Relaxed structures: Fm-3m Ir(110) on P6/mmm YSi2(10-11)

4 cells of Ir(110) on 2 of YSi2(10-11), with [1-10] along [11-2-3]; the film is strained by +5.0% and −0.9% in the plane and −0.6% along its normal. The learned potential PET-MAD placed the film on the substrate, for up to three pairs of terminations. DFT then relaxed up to 6 Å on each side of the interface, with the rest of the substrate held and the rest of the film rigid, and the same atoms of each slab alone.

The interface (Ir36Si20Y10), relaxed in r2SCAN+rVV10:
66
Lattice="-2.0333 5.311 0 -6.1 -5.311 0 0 0 38.4" pbc="T T F"
Si -4.066 -1.769 7.347
Si -2.033 3.542 7.347
Y -6.106 -3.919 8.057
Y -4.073 1.392 8.057
Si -6.098 -0.86 8.166
Si -2.032 -0.86 8.166
Si -6.099 0.495 10.121
Si -2.033 0.495 10.121
Y -4.064 -1.721 10.533
Y -2.031 3.59 10.533
Si -6.097 -3.994 10.969
Si -4.064 1.317 10.969
Si -6.1 -2.405 12.706
Si -4.067 2.906 12.706
Y -6.1 0.64 13.145
Y -2.033 0.64 13.145
Si -4.067 -1.626 13.585
Si -2.033 3.685 13.585
Si -4.045 -0.107 15.346
Si -2.085 5.191 15.348
Y -6.129 -2.4 15.672
Y -4.12 2.899 15.72
Si -6.114 0.527 16.239
Si -2.042 0.757 16.247
Si -4.248 -3.089 17.83
Si -2.591 2.565 18.216
Y -3.768 -0.424 18.416
Y -0.143 0.269 18.443
Si -6.838 -2.016 19.409
Si -4.634 2.031 19.525
Ir -4.824 -2.802 20.236
Ir -2.276 1.298 20.309
Ir -5.858 -0.056 20.411
Ir -3.35 3.872 20.353
Ir -6.15 -4.725 21.721
Ir -3.564 -0.728 21.715
Ir -7.144 -2.03 21.807
Ir -4.578 1.874 21.866
Ir -4.845 -2.726 23.055
Ir -5.868 -0.076 23.09
Ir -2.289 1.249 23.068
Ir -3.327 3.921 23.078
Ir -6.122 -4.715 24.441
Ir -3.571 -0.737 24.435
Ir -7.127 -2.071 24.471
Ir -4.601 1.932 24.492
Ir -4.848 -2.726 25.799
Ir -5.864 -0.07 25.799
Ir -2.306 1.258 25.799
Ir -3.323 3.913 25.799
Ir -6.119 -4.717 27.11
Ir -7.136 -2.062 27.11
Ir -3.577 -0.734 27.11
Ir -4.594 1.922 27.11
Ir -4.847 -2.726 28.478
Ir -5.863 -0.071 28.478
Ir -2.305 1.257 28.478
Ir -3.322 3.912 28.478
Ir -6.117 -4.718 29.876
Ir -7.134 -2.062 29.876
Ir -3.576 -0.735 29.876
Ir -4.592 1.921 29.876
Ir -4.848 -2.727 31.05
Ir -5.864 -0.071 31.05
Ir -2.306 1.257 31.05
Ir -3.323 3.912 31.05

The strained slab of Fm-3m Ir(110) alone (Ir36), relaxed in r2SCAN+rVV10:
36
Lattice="-2.0333 5.311 0 -6.1 -5.311 0 0 0 24" pbc="T T F"
Ir -4.844 -2.671 6.746
Ir -5.86 -0.015 6.746
Ir -2.302 1.312 6.746
Ir -3.319 3.968 6.746
Ir -6.115 -4.662 7.939
Ir -7.131 -2.007 7.939
Ir -3.573 -0.679 7.939
Ir -4.59 1.976 7.939
Ir -4.844 -2.671 9.31
Ir -5.861 -0.015 9.31
Ir -2.302 1.313 9.31
Ir -3.319 3.968 9.31
Ir -6.115 -4.662 10.663
Ir -7.131 -2.007 10.663
Ir -3.573 -0.679 10.663
Ir -4.59 1.977 10.663
Ir -4.844 -2.67 12.006
Ir -5.861 -0.015 12.006
Ir -2.302 1.313 12.006
Ir -3.319 3.968 12.006
Ir -6.115 -4.662 13.317
Ir -7.132 -2.006 13.317
Ir -3.574 -0.678 13.317
Ir -4.59 1.977 13.317
Ir -4.843 -2.671 14.685
Ir -5.86 -0.016 14.685
Ir -2.301 1.312 14.685
Ir -3.318 3.967 14.685
Ir -6.114 -4.663 16.082
Ir -7.13 -2.007 16.082
Ir -3.572 -0.68 16.082
Ir -4.589 1.976 16.082
Ir -4.844 -2.671 17.257
Ir -5.861 -0.016 17.257
Ir -2.302 1.312 17.257
Ir -3.319 3.967 17.257
